Relaxed point defects in BaTa2As2O11 (R32)

Each is one defect in a periodic cell, named by the atoms that it adds and removes. Nearby atoms may have rearranged, and its site needn't be the most stable one. Unless it was free, the lattice is the bulk crystal's, which may come from another functional.

One O vacancy (As8Ba4O43Ta8), relaxed in r2SCAN:
63
Lattice="10.4688 0 0 -15.7032 9.0663 0 5.2344 -3.0221 9.8476" pbc="T T T"
O -0.01 3.022 0.369
O -7.847 7.547 0.369
O -13.081 7.563 0.369
As -5.234 3.022 1.784
As 0.015 3.017 2.031
As -2.629 7.544 2.031
As -7.855 7.571 2.031
O 8.949 -0.318 2.548
O 0.484 1.475 2.548
O 1.106 4.207 2.53
O -2.144 6.004 2.53
O -9.431 7.921 2.53
O -4.199 7.909 2.548
O 3.701 -0.361 2.584
O 5.63 1.498 2.566
O -1.538 3.386 2.584
O 3.717 3.442 2.566
O -4.112 4.127 2.566
O -7.398 6.042 2.584
Ta 0 0 3.894
Ta 5.24 0.057 3.87
Ta -2.67 4.509 3.87
Ta 2.664 4.5 3.87
O 4.751 -1.488 4.948
O 9.885 -1.498 4.908
O 1.59 0.243 4.908
O 6.851 0.295 4.865
O -1.005 1.255 4.908
O 2.064 2.985 4.865
O -1.087 4.859 4.948
O -8.899 5.696 4.948
O -3.681 5.786 4.865
O 4.207 1.222 4.953
O -3.162 3.032 4.953
O -6.279 4.812 4.953
Ta 2.596 1.503 5.918
Ta 7.869 1.496 5.918
Ta -10.469 6.044 5.926
Ta -5.23 6.067 5.918
O 11.533 -1.869 7.238
O 8.318 0.013 7.238
O 6.315 1.82 7.248
O 1.087 1.856 7.238
O 3.653 2.687 7.248
O -4.733 4.559 7.248
O 3.07 0.064 7.304
O -1.591 2.627 7.304
O -6.714 6.375 7.304
O 6.328 -1.935 7.371
O 0.395 4.553 7.371
O -1.488 6.448 7.371
As -5.234 3.022 7.736
As 2.598 -1.472 7.843
As 7.895 -1.514 7.843
As -0.024 2.986 7.843
O -5.234 3.022 9.406
O 2.46 -1.418 9.497
O 8.011 -1.422 9.497
O -0.002 2.839 9.497
Ba -2.768 1.603 9.837
Ba 2.772 1.595 9.837
Ba -5.239 5.868 9.837
Ba -10.469 6.044 9.823
